Relaxed point defects in Rb2SnCdTe4 (I-42m)

Each is one defect in a periodic cell, named by the atoms that it adds and removes. Nearby atoms may have rearranged, and its site needn't be the most stable one. Unless it was free, the lattice is the bulk crystal's, which may come from another functional.

Te in place of one Rb atom (Cd6Rb11Sn6Te25, charge +1), relaxed in r2SCAN+rVV10:
48
Lattice="-8.8081 8.8081 0 8.8081 8.8081 0 4.4041 4.4041 -11.0938" pbc="T T T"
Rb 4.374 17.613 -11.084
Cd 8.971 8.991 -10.97
Rb 0 13.146 -11.031
Sn -4.309 13.174 -10.983
Sn 4.222 13.17 -10.974
Cd 8.781 17.583 -11.024
Te 5.88 14.709 -9.389
Te -2.806 14.719 -9.287
Te 2.919 20.499 -9.251
Te 2.758 11.721 -9.154
Te 1.469 7.25 -9.142
Te -1.547 10.306 -9.133
Te 7.304 10.358 -9.134
Te 1.49 16.086 -9.107
Rb 4.391 8.795 -7.798
Rb 8.771 13.229 -7.607
Sn -0.062 8.743 -7.379
Sn 8.772 8.816 -7.358
Cd -4.331 13.212 -7.35
Cd 4.371 13.289 -7.362
Rb 4.412 17.567 -7.39
Rb -0.056 13.233 -7.265
Te 1.616 19.133 -5.704
Te 2.875 5.988 -5.567
Te -1.615 7.283 -5.585
Te 1.452 10.256 -5.62
Te 5.85 11.6 -5.571
Te 7.303 7.368 -5.482
Te -3.014 11.69 -5.289
Te 2.93 14.704 -5.316
Rb -0.046 4.36 -4.346
Rb 4.338 8.818 -3.813
Sn 4.226 4.499 -3.661
Cd -0.065 8.749 -3.674
Sn 4.458 13.064 -3.669
Rb 0 13.166 -3.651
Cd 0.149 17.707 -3.691
Rb -4.422 8.785 -3.595
Te 5.895 5.98 -1.993
Te 2.895 11.628 -1.855
Te -2.754 5.75 -1.85
Te -1.559 10.287 -1.759
Te 1.52 16.09 -1.753
Te 2.753 3.059 -1.585
Te 1.338 7.133 -1.595
Te 7.499 10.48 -1.646
Te 0.082 4.341 -1.112
Rb 4.433 8.796 -0.076

Te in place of one Rb atom (Cd6Rb11Sn6Te25, charge +3), relaxed in r2SCAN+rVV10:
48
Lattice="-8.8081 8.8081 0 8.8081 8.8081 0 4.4041 4.4041 -11.0938" pbc="T T T"
Rb -0.023 13.057 -11.082
Cd 0.52 17.618 -11.07
Te 5.429 9.32 -10.947
Te 3.231 11.303 -9.567
Te 5.877 6.107 -9.436
Te 5.95 14.728 -9.371
Te 11.715 11.782 -9.281
Te 1.603 7.379 -9.21
Te 7.481 10.218 -9.163
Te -1.516 10.283 -9.182
Te 1.582 15.851 -9.173
Cd 4.535 13.084 -7.462
Rb 4.384 17.627 -7.451
Cd 4.325 4.542 -7.352
Sn -0.032 8.727 -7.432
Rb -0.175 13.074 -7.352
Rb 8.822 13.347 -7.397
Rb 4.388 8.742 -7.277
Sn -0.001 17.172 -7.311
Te 10.168 10.278 -5.882
Te 2.845 14.548 -5.685
Te -1.637 7.247 -5.642
Te 1.452 10.241 -5.614
Te 5.939 11.628 -5.478
Te 2.772 5.988 -5.417
Te -3.106 11.695 -5.367
Te -1.597 15.946 -5.448
Cd -0.355 8.978 -3.866
Rb -4.618 8.722 -3.799
Sn 4.316 13.132 -3.772
Rb -0.099 4.395 -3.667
Rb 4.387 8.875 -3.667
Cd 8.704 8.939 -3.714
Rb 0.042 13.137 -3.687
Sn 4.3 4.537 -3.648
Te -2.971 5.913 -2.087
Te 6.004 6.013 -2.013
Te 2.854 11.664 -1.874
Te 7.277 10.498 -1.79
Te 1.433 16.223 -1.801
Te 1.559 7.15 -1.674
Te -1.592 10.303 -1.719
Te 2.807 3.123 -1.61
Cd -4.334 4.43 -0.053
Sn 0.036 8.864 -0.023
Rb 4.494 8.918 -0.004
Sn 8.718 8.924 -0.048
Rb 0.094 13.299 -0.018

Te in place of one Rb atom (Cd6Rb11Sn6Te25, charge -1), loosely relaxed in r2SCAN+rVV10:
48
Lattice="-8.8081 8.8081 0 8.8081 8.8081 0 4.4041 4.4041 -11.0938" pbc="T T T"
Rb 8.772 13.038 -11.071
Sn 13.152 13.172 -11.051
Cd 0.009 17.571 -11.001
Te 4.271 9.552 -10.686
Te 3.06 11.697 -9.539
Te 6.011 14.815 -9.457
Te -2.9 14.712 -9.385
Te -1.502 10.293 -9.272
Te 1.4 7.143 -9.188
Te 2.874 20.471 -9.211
Te 7.236 10.149 -9.056
Te 1.595 16.012 -9.148
Sn -0.08 8.713 -7.479
Cd 4.663 13.232 -7.492
Rb 4.391 8.558 -7.372
Cd -4.353 13.232 -7.364
Rb -0.135 13.193 -7.444
Rb 4.457 17.632 -7.414
Rb 8.818 13.122 -7.275
Sn 0.144 17.629 -7.31
Te 1.536 10.347 -5.898
Te 2.884 14.661 -5.729
Te -1.531 7.273 -5.58
Te 5.921 11.681 -5.472
Te -1.434 16.107 -5.549
Te 1.642 19.147 -5.481
Te 2.871 5.837 -5.398
Te -2.895 11.676 -5.429
Cd 0.029 9.005 -3.862
Rb 4.45 8.813 -3.757
Sn 4.308 13.229 -3.783
Rb 0.065 13.278 -3.754
Rb -4.431 8.708 -3.704
Cd 8.841 8.851 -3.624
Sn -4.465 13.103 -3.615
Rb -0.007 4.397 -3.371
Te -2.933 5.868 -2.018
Te 1.556 7.507 -2.011
Te -1.573 10.474 -1.967
Te 2.846 11.677 -1.961
Te -2.933 14.681 -1.926
Te 2.844 2.843 -1.766
Te 7.245 10.276 -1.714
Te 1.509 16.072 -1.702
Sn 0.07 9.034 -0.248
Rb -4.351 8.792 -0.054
Cd 4.463 13.128 -0.069
Rb -0.055 13.233 -0.021

Te in place of one Rb atom (Cd6Rb11Sn6Te25, charge -3), loosely relaxed in r2SCAN+rVV10:
48
Lattice="-8.8081 8.8081 0 8.8081 8.8081 0 4.4041 4.4041 -11.0938" pbc="T T T"
Rb 0.1 13.143 -11.085
Cd 8.89 17.504 -11.087
Rb 4.372 17.582 -11.086
Te 6.708 10.106 -9.649
Te -2.855 14.65 -9.417
Te 5.944 14.731 -9.383
Te 11.663 11.673 -9.255
Te -1.529 10.283 -9.213
Te 1.467 16.169 -9.159
Te 1.379 7.113 -9.07
Te 2.839 11.871 -9.101
Rb 4.304 8.701 -7.56
Sn 8.702 9.109 -7.469
Sn -0.081 8.752 -7.405
Cd -4.316 13.216 -7.419
Rb -0.031 13.342 -7.418
Rb 4.382 17.586 -7.393
Rb 8.709 13.069 -7.303
Cd 4.427 13.392 -7.31
Te 1.538 10.405 -5.843
Te 7.282 7.366 -5.637
Te 2.945 5.85 -5.467
Te -1.501 7.292 -5.519
Te -2.799 11.662 -5.531
Te 2.772 14.875 -5.537
Te 1.71 19.157 -5.505
Te 5.876 11.791 -5.398
Rb 4.434 8.865 -3.813
Cd 0.061 9.042 -3.765
Cd 0.065 17.626 -3.76
Rb -4.288 8.697 -3.657
Sn -4.364 13.081 -3.708
Rb 0.042 13.251 -3.734
Rb 0.161 4.287 -3.553
Sn 4.458 13.498 -3.586
Te 1.546 7.483 -1.985
Te -2.906 14.695 -1.985
Te -5.813 11.527 -1.943
Te 2.903 11.726 -1.917
Te 7.253 10.197 -1.78
Te -1.519 10.352 -1.777
Te 1.537 16.052 -1.759
Te -2.372 5.697 -1.556
Te 0.022 4.621 -0.032
Sn -0.022 8.738 -0.003
Rb 4.34 8.7 -0.021
Cd -4.452 13.151 -0.021
Sn -0.034 17.551 -0.013

Te in place of one Rb atom (Cd6Rb11Sn6Te25, charge +2, atomic moments summing to 0.6 μB), loosely relaxed in r2SCAN+rVV10:
48
Lattice="-8.8081 8.8081 0 8.8081 8.8081 0 4.4041 4.4041 -11.0938" pbc="T T T"
Sn 13.144 13.216 -11.082
Te 5.126 9.413 -10.723
Te 3.259 11.381 -9.57
Te 5.932 14.778 -9.392
Te 7.387 10.27 -9.31
Te 11.647 11.687 -9.262
Te -2.902 14.684 -9.328
Te 1.581 7.337 -9.212
Te -1.514 10.282 -9.221
Te 1.54 15.944 -9.134
Sn -0.043 8.728 -7.449
Rb -0.149 13.093 -7.359
Cd 4.594 13.208 -7.417
Rb 8.795 13.318 -7.379
Rb 4.402 17.629 -7.412
Cd 4.368 4.411 -7.35
Rb 4.395 8.621 -7.301
Sn -0.051 17.32 -7.318
Te 10.189 10.312 -5.806
Te 1.5 10.275 -5.719
Te -1.601 7.281 -5.609
Te 2.856 14.598 -5.622
Te 5.949 11.656 -5.48
Te -1.575 15.994 -5.471
Te 2.821 5.913 -5.432
Te -3.03 11.649 -5.364
Cd -0.17 8.933 -3.826
Rb -4.603 8.79 -3.72
Rb 4.416 8.889 -3.714
Cd 8.757 8.925 -3.658
Rb 0.022 13.151 -3.701
Sn 4.353 13.167 -3.749
Rb -0.02 4.395 -3.576
Sn 4.274 4.402 -3.634
Te -2.911 5.927 -2.061
Te 5.947 5.953 -2.032
Te 1.527 7.435 -1.907
Te 2.865 11.704 -1.885
Te -1.634 10.372 -1.798
Te 1.442 16.132 -1.792
Te 2.767 3.003 -1.667
Te 7.332 10.451 -1.717
Cd -4.304 4.431 -0.055
Sn 0.045 8.959 -0.131
Cd -4.015 13.114 -0.066
Rb -4.427 8.671 -0.017
Rb 4.482 8.896 -0.039
Rb 0.011 13.279 -0.022

Te in place of one Cd atom (Cd5Rb12Sn6Te25, charge +1, atomic moments summing to 0.6 μB), loosely relaxed in r2SCAN+rVV10:
48
Lattice="-8.8081 8.8081 0 8.8081 8.8081 0 4.4041 4.4041 -11.0938" pbc="T T T"
Cd -0.015 17.599 -10.982
Te 11.537 11.547 -9.6
Te -2.924 14.69 -9.456
Te 5.903 14.72 -9.401
Te 2.876 11.698 -9.322
Te 1.515 7.279 -9.193
Te -1.519 10.321 -9.188
Te 7.253 10.3 -9.113
Te 1.496 16.058 -9.109
Sn -0.009 8.79 -7.426
Rb 4.388 8.801 -7.394
Sn 8.776 8.775 -7.357
Rb 0.007 13.194 -7.394
Cd 4.428 13.232 -7.439
Rb 8.811 13.215 -7.429
Rb 4.411 17.62 -7.431
Te -4.274 13.339 -7.194
Te 1.536 10.331 -5.703
Te 10.336 10.341 -5.68
Te -1.506 7.301 -5.605
Te 7.269 7.268 -5.558
Te 5.911 11.693 -5.516
Te 2.892 14.721 -5.521
Te 2.861 5.952 -5.301
Te -2.832 11.654 -5.308
Rb -0.041 4.34 -3.71
Rb -4.461 8.766 -3.711
Cd 0.051 8.847 -3.738
Rb 4.463 8.844 -3.667
Cd 8.844 8.843 -3.727
Sn 4.385 13.195 -3.744
Rb 0.052 13.268 -3.665
Sn -4.314 13.273 -3.431
Te -2.891 5.93 -2.014
Te 2.884 11.717 -1.916
Te 2.859 2.87 -1.826
Te 1.518 7.272 -1.833
Te -1.533 10.323 -1.844
Te 7.283 10.34 -1.817
Te 1.529 16.089 -1.812
Te 5.998 6.006 -1.627
Sn 8.715 8.719 -0.114
Sn -0.029 8.78 -0.052
Cd -4.369 4.44 -0.036
Rb -0.05 4.456 -0.028
Rb -4.346 8.759 -0.03
Rb 4.324 8.878 -0.023
Rb 0.085 13.128 -0.021

Rb in place of one Te atom (Cd6Rb13Sn6Te23, charge +1), relaxed in r2SCAN+rVV10:
48
Lattice="-8.8081 8.8081 0 8.8081 8.8081 0 4.4041 4.4041 -11.0938" pbc="T T T"
Te 11.838 11.846 -9.535
Te 2.952 11.761 -9.367
Te 5.996 14.789 -9.447
Te 7.269 10.29 -9.28
Te 1.482 16.072 -9.276
Te -1.461 10.403 -9.152
Te 1.594 7.349 -9.15
Rb -3.25 14.36 -7.968
Rb 8.701 13.246 -7.512
Cd 4.505 13.307 -7.451
Rb 4.439 17.501 -7.508
Sn 0.002 17.615 -7.53
Sn 0.032 8.841 -7.384
Rb 4.346 9.118 -7.364
Rb 0.316 13.152 -7.364
Cd -5.486 12.117 -6.803
Te -1.447 16.155 -5.653
Te 1.472 19.075 -5.666
Te -1.505 7.304 -5.642
Te 1.52 10.32 -5.569
Te 2.849 5.885 -5.499
Te -2.914 11.651 -5.489
Te 5.942 11.745 -5.51
Te 2.943 14.743 -5.514
Rb -0.015 4.399 -3.734
Sn 4.408 4.407 -3.697
Rb -4.399 8.793 -3.733
Cd -0.023 8.78 -3.687
Rb 4.407 8.827 -3.725
Rb 0.022 13.205 -3.72
Sn 4.417 13.221 -3.71
Cd -0.04 17.558 -3.596
Te -2.843 5.962 -2.007
Te -2.847 14.764 -2.028
Te 2.873 2.877 -1.945
Te 7.275 10.336 -1.852
Te 2.937 11.747 -1.867
Te 1.548 16.061 -1.856
Te 1.549 7.293 -1.798
Te -1.509 10.354 -1.8
Rb -0.038 4.408 -0.098
Rb -4.396 8.767 -0.092
Rb 4.472 8.842 -0.055
Sn 0.049 8.854 -0.068
Sn -8.424 9.166 -0.094
Cd -4.354 13.258 -0.114
Rb 0.039 13.283 -0.053
Cd -4.311 4.501 -0.004

Rb in place of one Te atom (Cd6Rb13Sn6Te23, charge +3), relaxed in r2SCAN+rVV10:
48
Lattice="-8.8081 8.8081 0 8.8081 8.8081 0 4.4041 4.4041 -11.0938" pbc="T T T"
Cd 0.102 8.915 -11.058
Sn 4.453 13.259 -11.071
Rb 8.751 13.365 -11.073
Rb 4.56 17.565 -11.061
Te 11.539 11.539 -9.35
Te 7.232 10.282 -9.278
Te 2.961 11.763 -9.274
Te 5.975 14.779 -9.328
Te 1.476 16.038 -9.269
Te 1.607 7.36 -9.112
Te -1.451 10.429 -9.118
Rb -3.225 14.327 -8.598
Sn 8.793 8.795 -7.557
Rb 8.651 13.284 -7.438
Rb 4.469 17.452 -7.439
Sn 0.059 8.878 -7.335
Rb 4.407 9.145 -7.307
Rb 0.349 13.205 -7.299
Cd 4.496 13.296 -7.346
Cd -5.348 12.243 -6.742
Te 10.334 10.337 -5.778
Te -1.456 16.148 -5.662
Te 2.981 6.015 -5.645
Te -1.456 7.355 -5.579
Te 1.565 10.362 -5.551
Te -2.788 11.775 -5.602
Te 5.988 11.759 -5.397
Te 2.959 14.79 -5.405
Rb 0.109 4.578 -3.769
Sn 4.585 4.599 -3.842
Rb -4.242 8.923 -3.756
Cd 0.084 17.667 -3.788
Rb 4.375 8.887 -3.67
Rb 0.088 13.179 -3.666
Cd 0.045 8.847 -3.634
Sn 4.436 13.241 -3.649
Te 3.064 3.067 -2.095
Te -2.812 5.972 -1.962
Te 7.302 10.372 -1.911
Te 1.577 16.106 -1.87
Te 2.96 11.757 -1.829
Te -2.757 14.847 -1.838
Te 1.564 7.321 -1.725
Te -1.48 10.368 -1.73
Sn 8.033 8.038 -0.72
Rb -0.056 4.51 -0.083
Rb -4.28 8.757 -0.079
Cd -4.361 13.25 -0.03

Rb in place of one Te atom (Cd6Rb13Sn6Te23, charge -1), loosely relaxed in r2SCAN+rVV10:
48
Lattice="-8.8081 8.8081 0 8.8081 8.8081 0 4.4041 4.4041 -11.0938" pbc="T T T"
Sn -4.163 13.386 -11.089
Te 11.692 11.706 -9.409
Te 5.986 14.791 -9.423
Te 2.938 11.741 -9.315
Te 1.573 7.325 -9.211
Te 7.234 10.267 -9.191
Te -1.491 10.378 -9.227
Te 1.469 16.019 -9.187
Rb 6.549 6.556 -8.982
Rb 8.788 13.233 -7.467
Rb 4.425 17.592 -7.471
Sn -0.01 8.806 -7.398
Cd 4.499 13.313 -7.434
Sn 0.063 17.664 -7.375
Rb 4.266 8.996 -7.286
Rb 0.198 13.075 -7.299
Cd 3.763 3.779 -6.958
Te -1.552 7.252 -5.612
Te 1.497 10.306 -5.551
Te -2.778 11.633 -5.603
Te -1.501 16.112 -5.593
Te 1.595 19.205 -5.634
Te 2.83 6.021 -5.538
Te 5.931 11.717 -5.526
Te 2.897 14.745 -5.537
Rb 0.036 4.348 -3.721
Cd -0.062 8.76 -3.695
Rb 4.443 8.77 -3.681
Rb -4.436 8.862 -3.73
Rb -0.049 13.213 -3.694
Sn 4.354 13.176 -3.739
Cd 0.048 17.656 -3.652
Sn -4.435 13.14 -3.602
Te -2.875 5.946 -2.074
Te 6.003 6.005 -1.888
Te 2.881 11.685 -1.885
Te 1.508 16.024 -1.869
Te 1.523 7.27 -1.809
Te -1.533 10.33 -1.781
Te 7.26 10.294 -1.824
Te 2.723 2.725 -1.589
Rb -0.153 4.483 -0.13
Rb -4.34 8.63 -0.133
Cd -4.34 13.261 -0.087
Cd -4.349 4.46 -0.041
Sn 0.039 8.829 -0.042
Rb 4.451 8.786 -0.027
Rb -0.008 13.259 -0.024

Rb in place of one Te atom (Cd6Rb13Sn6Te23, charge +2, atomic moments summing to 0.6 μB), relaxed in r2SCAN+rVV10:
48
Lattice="-8.8081 8.8081 0 8.8081 8.8081 0 4.4041 4.4041 -11.0938" pbc="T T T"
Cd 0.103 8.915 -11.084
Te 2.896 20.51 -9.469
Te 5.99 14.786 -9.405
Te 7.266 10.284 -9.294
Te 2.971 11.771 -9.332
Te 1.478 16.075 -9.293
Te -1.463 10.411 -9.15
Te 1.597 7.349 -9.149
Rb -3.209 14.363 -8.109
Sn 8.798 8.798 -7.546
Rb 8.679 13.252 -7.48
Rb 4.443 17.477 -7.485
Sn 0.031 8.844 -7.379
Cd 4.512 13.304 -7.409
Rb 4.36 9.131 -7.347
Rb 0.344 13.165 -7.345
Cd -5.459 12.144 -6.743
Te 10.279 10.278 -5.693
Te -1.499 7.308 -5.634
Te 1.523 10.325 -5.573
Te -1.454 16.156 -5.644
Te 2.89 5.915 -5.541
Te -2.886 11.679 -5.527
Te 2.944 14.755 -5.457
Te 5.958 11.737 -5.448
Rb 0.03 4.471 -3.761
Rb -4.337 8.831 -3.748
Cd -0.015 8.792 -3.684
Rb 4.358 8.82 -3.717
Rb 0.024 13.16 -3.718
Sn 4.423 13.224 -3.682
Sn -4.354 13.257 -3.721
Cd -0.009 17.586 -3.659
Te 2.899 2.907 -2.006
Te -2.838 5.974 -1.995
Te -2.82 14.79 -2.03
Te 7.27 10.37 -1.888
Te 1.57 16.08 -1.86
Te 1.553 7.309 -1.786
Te -1.497 10.357 -1.786
Te 2.945 11.753 -1.845
Sn 8.841 8.855 -0.167
Rb -0.039 4.463 -0.097
Cd 4.458 4.457 -0.133
Rb -4.334 8.764 -0.094
Rb 4.422 8.864 -0.054
Sn 0.055 8.86 -0.046
Rb 0.064 13.227 -0.044

Rb in place of one Cd atom (Cd5Rb13Sn6Te24, charge -1), loosely relaxed in r2SCAN+rVV10:
48
Lattice="-8.8081 8.8081 0 8.8081 8.8081 0 4.4041 4.4041 -11.0938" pbc="T T T"
Cd 8.849 8.856 -11.075
Sn 4.381 13.192 -11.058
Te 6.062 6.081 -9.745
Te 11.536 11.547 -9.665
Te 5.949 14.748 -9.327
Te 1.503 7.295 -9.207
Te -1.522 10.321 -9.201
Te 2.877 11.673 -9.222
Te 7.272 10.324 -9.126
Te 1.507 16.08 -9.125
Rb 4.391 8.711 -7.393
Sn -0.023 8.789 -7.411
Sn 8.768 8.772 -7.382
Rb -4.368 13.182 -7.363
Rb -0.075 13.198 -7.396
Cd 4.447 13.241 -7.417
Rb 8.873 13.233 -7.396
Rb 4.423 17.66 -7.399
Te 1.524 10.327 -5.69
Te 1.516 19.123 -5.672
Te -1.513 7.296 -5.588
Te -1.544 16.07 -5.576
Te 5.917 11.689 -5.498
Te 2.888 14.717 -5.506
Te 2.714 6.092 -5.094
Te -2.695 11.49 -5.039
Rb -0.009 4.32 -3.668
Rb -4.497 8.79 -3.663
Cd 0.04 8.845 -3.698
Rb 4.442 8.846 -3.664
Sn -4.403 13.21 -3.661
Rb 0.043 13.246 -3.656
Sn 4.382 13.186 -3.731
Cd 0.018 17.628 -3.702
Te -2.881 5.927 -2.019
Te 2.886 11.706 -1.901
Te -2.874 14.739 -1.913
Te 2.91 2.913 -1.841
Te 1.492 7.299 -1.777
Te -1.505 10.303 -1.79
Te 7.271 10.325 -1.82
Te 1.512 16.085 -1.802
Cd -4.368 4.449 -0.034
Rb -0.041 4.486 -0.044
Rb -4.336 8.767 -0.034
Rb 4.34 8.817 -0.039
Sn 8.785 8.801 -0.041
Rb 0.007 13.146 -0.031

Cd in place of one Te atom (Cd7Rb12Sn6Te23, charge +2), relaxed in r2SCAN+rVV10:
48
Lattice="-8.8081 8.8081 0 8.8081 8.8081 0 4.4041 4.4041 -11.0938" pbc="T T T"
Sn -4.282 13.318 -10.665
Te 2.704 20.318 -9.501
Te 5.96 14.761 -9.441
Te 7.322 10.286 -9.308
Te 2.941 11.765 -9.345
Te 1.487 16.128 -9.308
Te 1.579 7.35 -9.176
Te -1.458 10.395 -9.175
Cd -3.673 13.931 -7.864
Rb 8.62 13.278 -7.502
Rb 4.474 17.415 -7.508
Sn -0.021 17.589 -7.508
Sn 0.049 8.859 -7.401
Rb 4.453 9.042 -7.425
Rb 0.247 13.254 -7.427
Cd 4.479 13.283 -7.429
Cd -5.693 11.914 -6.809
Te 3.032 5.927 -5.893
Te -2.875 11.834 -5.882
Te 1.579 10.382 -5.661
Te -1.45 7.352 -5.603
Te -1.502 16.109 -5.648
Te 5.97 11.754 -5.473
Te 2.945 14.773 -5.481
Te 1.379 18.987 -5.517
Sn 4.531 4.532 -3.903
Rb 0.024 4.471 -3.76
Rb -4.325 8.841 -3.756
Cd 0.081 8.88 -3.72
Rb 4.416 8.925 -3.722
Rb 0.115 13.208 -3.726
Sn 4.451 13.26 -3.707
Cd -0.164 17.435 -3.403
Te 2.998 3.004 -2.179
Te -2.773 14.83 -2.142
Te -2.811 5.99 -1.997
Te 2.973 11.773 -1.883
Te 1.579 7.319 -1.822
Te -1.48 10.379 -1.822
Te 7.441 10.352 -1.505
Te 1.561 16.231 -1.501
Cd -4.299 13.314 -0.196
Rb 0.065 4.486 -0.052
Sn 0.031 8.831 -0.079
Rb 4.406 8.891 -0.08
Rb 0.088 13.204 -0.062
Cd -4.291 4.524 -0.018
Rb -4.314 8.871 -0.047

Cd in place of one Te atom (Cd7Rb12Sn6Te23, charge -2), relaxed in r2SCAN+rVV10:
48
Lattice="-8.8081 8.8081 0 8.8081 8.8081 0 4.4041 4.4041 -11.0938" pbc="T T T"
Te 11.849 11.857 -9.401
Te 6.009 14.805 -9.443
Te 2.932 11.738 -9.294
Te 1.58 7.316 -9.21
Te 7.246 10.271 -9.197
Te -1.494 10.397 -9.233
Te 1.473 16.045 -9.191
Cd 5.886 5.914 -8.589
Rb 8.863 13.231 -7.46
Cd 4.513 13.33 -7.452
Rb 4.426 17.676 -7.47
Sn 0.008 8.83 -7.411
Sn -0.036 17.574 -7.405
Rb 4.359 8.937 -7.318
Rb 0.147 13.178 -7.347
Cd 4.083 4.135 -7.097
Te 10.316 10.32 -5.674
Te -1.533 7.275 -5.609
Te 1.543 10.361 -5.603
Te -2.768 11.628 -5.575
Te -1.547 16.06 -5.579
Te 2.794 6.038 -5.484
Te 5.932 11.73 -5.54
Te 2.924 14.758 -5.542
Rb 0.035 4.336 -3.72
Cd -0.007 8.808 -3.73
Rb 4.446 8.798 -3.687
Rb -4.429 8.871 -3.733
Rb -0.028 13.215 -3.694
Sn 4.392 13.208 -3.726
Cd 0.023 17.617 -3.66
Sn -4.511 13.067 -3.625
Te -2.837 5.968 -2.035
Te 7.234 10.345 -1.861
Te 2.913 11.701 -1.875
Te -2.884 14.728 -1.901
Te 1.578 15.982 -1.915
Te 1.54 7.279 -1.833
Te -1.514 10.336 -1.801
Te -6.17 11.445 -1.607
Sn -8.411 9.124 -0.137
Cd -4.455 13.155 -0.09
Rb -0.051 4.432 -0.027
Cd -4.325 4.484 -0.024
Rb -4.374 8.735 -0.041
Sn 0.04 8.816 -0.043
Rb 4.495 8.767 -0.028
Rb -0.028 13.313 -0.024

Cd in place of one Te atom (Cd7Rb12Sn6Te23, charge +1, atomic moments summing to 0.6 μB), relaxed in r2SCAN+rVV10:
48
Lattice="-8.8081 8.8081 0 8.8081 8.8081 0 4.4041 4.4041 -11.0938" pbc="T T T"
Sn -4.149 13.429 -10.814
Te 2.83 20.443 -9.522
Te 2.935 11.732 -9.356
Te 5.958 14.752 -9.444
Te 7.309 10.304 -9.289
Te 1.498 16.113 -9.285
Te 1.568 7.328 -9.173
Te -1.48 10.372 -9.19
Cd 5.371 5.405 -7.793
Sn 8.795 8.794 -7.508
Rb 8.664 13.254 -7.501
Rb 4.452 17.463 -7.5
Sn 0.025 8.838 -7.412
Rb 4.419 9.006 -7.422
Rb 0.185 13.23 -7.424
Cd 4.465 13.272 -7.445
Cd -5.542 12.07 -6.851
Te 2.952 5.929 -5.684
Te 1.556 10.363 -5.663
Te -2.876 11.771 -5.687
Te -1.498 16.111 -5.658
Te -1.485 7.333 -5.612
Te 1.44 19.048 -5.604
Te 5.943 11.74 -5.501
Te 2.935 14.752 -5.504
Sn 4.49 4.491 -3.807
Rb 0.017 4.416 -3.742
Rb -4.37 8.819 -3.75
Cd 0.053 8.855 -3.728
Rb 4.427 8.9 -3.726
Rb 0.09 13.213 -3.727
Sn 4.435 13.244 -3.712
Cd -0.11 17.486 -3.471
Te 2.959 2.967 -2.068
Te -2.793 14.819 -2.093
Te -2.82 5.977 -2.005
Te 2.953 11.751 -1.89
Te 1.555 7.305 -1.823
Te -1.494 10.36 -1.825
Te 7.352 10.359 -1.666
Te 1.58 16.128 -1.681
Sn 0.019 8.821 -0.076
Rb -4.381 8.85 -0.055
Rb 4.425 8.871 -0.068
Rb 0.07 13.226 -0.067
Cd -4.302 13.307 -0.145
Rb 0.053 4.424 -0.046
Cd -4.297 4.5 -0.024

Cd in place of one Rb atom (Cd7Rb11Sn6Te24, charge +1), relaxed in r2SCAN+rVV10:
48
Lattice="-8.8081 8.8081 0 8.8081 8.8081 0 4.4041 4.4041 -11.0938" pbc="T T T"
Cd 0.06 8.835 -11.056
Rb -0.047 13.106 -11.078
Sn 4.278 13.1 -10.942
Te 5.809 6.181 -9.628
Te 11.727 11.766 -9.335
Te 5.887 14.673 -9.339
Te 7.423 10.329 -9.204
Te 2.778 11.656 -9.153
Te 1.55 16.019 -9.197
Te 1.471 7.27 -9.12
Te -1.554 10.295 -9.115
Cd 4.344 4.589 -7.486
Rb 4.361 8.878 -7.509
Sn -0.084 8.724 -7.355
Rb -0.051 13.222 -7.388
Rb 8.745 13.223 -7.351
Sn 0.01 17.486 -7.396
Rb 4.394 17.567 -7.408
Cd 4.363 13.24 -7.332
Te 10.3 10.32 -5.745
Te 7.214 7.275 -5.633
Te 1.424 10.257 -5.592
Te -2.973 11.767 -5.597
Te 2.806 5.987 -5.522
Te -1.585 7.223 -5.522
Te 5.852 11.687 -5.429
Te 2.812 14.719 -5.427
Sn 4.404 4.514 -3.818
Cd 8.756 8.855 -3.775
Cd -0.079 8.744 -3.653
Rb -4.407 8.805 -3.731
Rb 4.278 8.835 -3.728
Rb -0.006 13.115 -3.699
Sn 4.332 13.2 -3.652
Rb -0.044 4.339 -3.606
Te 5.98 6.024 -2.088
Te -2.911 5.911 -1.952
Te -5.78 11.698 -1.956
Te 7.205 10.369 -1.901
Te 2.852 11.693 -1.827
Te 1.465 16.156 -1.844
Te -1.507 10.243 -1.698
Te 1.366 7.022 -1.525
Sn 8.693 8.867 -0.153
Cd -3.989 13.282 -0.053
Cd 1.598 4.406 -0.037
Rb 4.396 8.849 -0.03
Rb 0.073 13.25 0

Cd in place of one Sn atom (Cd7Rb12Sn5Te24, charge -2), relaxed in r2SCAN+rVV10:
48
Lattice="-8.8081 8.8081 0 8.8081 8.8081 0 4.4041 4.4041 -11.0938" pbc="T T T"
Rb 4.401 8.732 -11.088
Cd 0.061 17.672 -11.059
Cd 4.381 21.992 -11.085
Te 5.944 14.748 -9.445
Te 2.879 11.692 -9.317
Te -2.827 14.784 -9.304
Te 1.506 7.291 -9.18
Te -1.518 10.316 -9.186
Te 11.644 11.649 -9.207
Te 7.293 10.321 -9.139
Te 1.518 16.098 -9.134
Cd -4.372 13.234 -7.515
Cd 4.454 13.255 -7.459
Rb 4.443 8.717 -7.399
Sn -0.024 8.788 -7.417
Rb 8.872 13.193 -7.394
Rb -0.086 13.253 -7.398
Rb 4.386 17.673 -7.398
Sn 8.774 8.773 -7.34
Te 1.534 10.334 -5.704
Te -1.515 7.293 -5.586
Te 10.292 10.29 -5.594
Te 2.905 14.705 -5.552
Te 7.303 7.301 -5.492
Te 5.902 11.709 -5.547
Te 2.882 5.905 -5.45
Te -2.899 11.687 -5.441
Rb -0.013 4.31 -3.689
Sn 4.374 4.376 -3.694
Rb -4.491 8.793 -3.687
Cd 0.047 8.847 -3.722
Rb 4.445 8.857 -3.695
Rb 0.05 13.244 -3.7
Sn 4.38 13.185 -3.728
Cd 0.029 17.639 -3.518
Te -2.876 5.93 -2.01
Te 5.926 5.926 -1.99
Te 2.886 11.692 -1.887
Te 2.902 2.905 -1.836
Te 1.512 7.279 -1.796
Te -1.523 10.318 -1.804
Te 7.22 10.383 -1.799
Te 1.577 16.018 -1.795
Cd -4.363 4.447 -0.032
Rb -4.48 8.801 0
Sn -0.026 8.783 -0.034
Rb 4.511 8.768 -0.002
Rb -0.032 13.319 -0.004
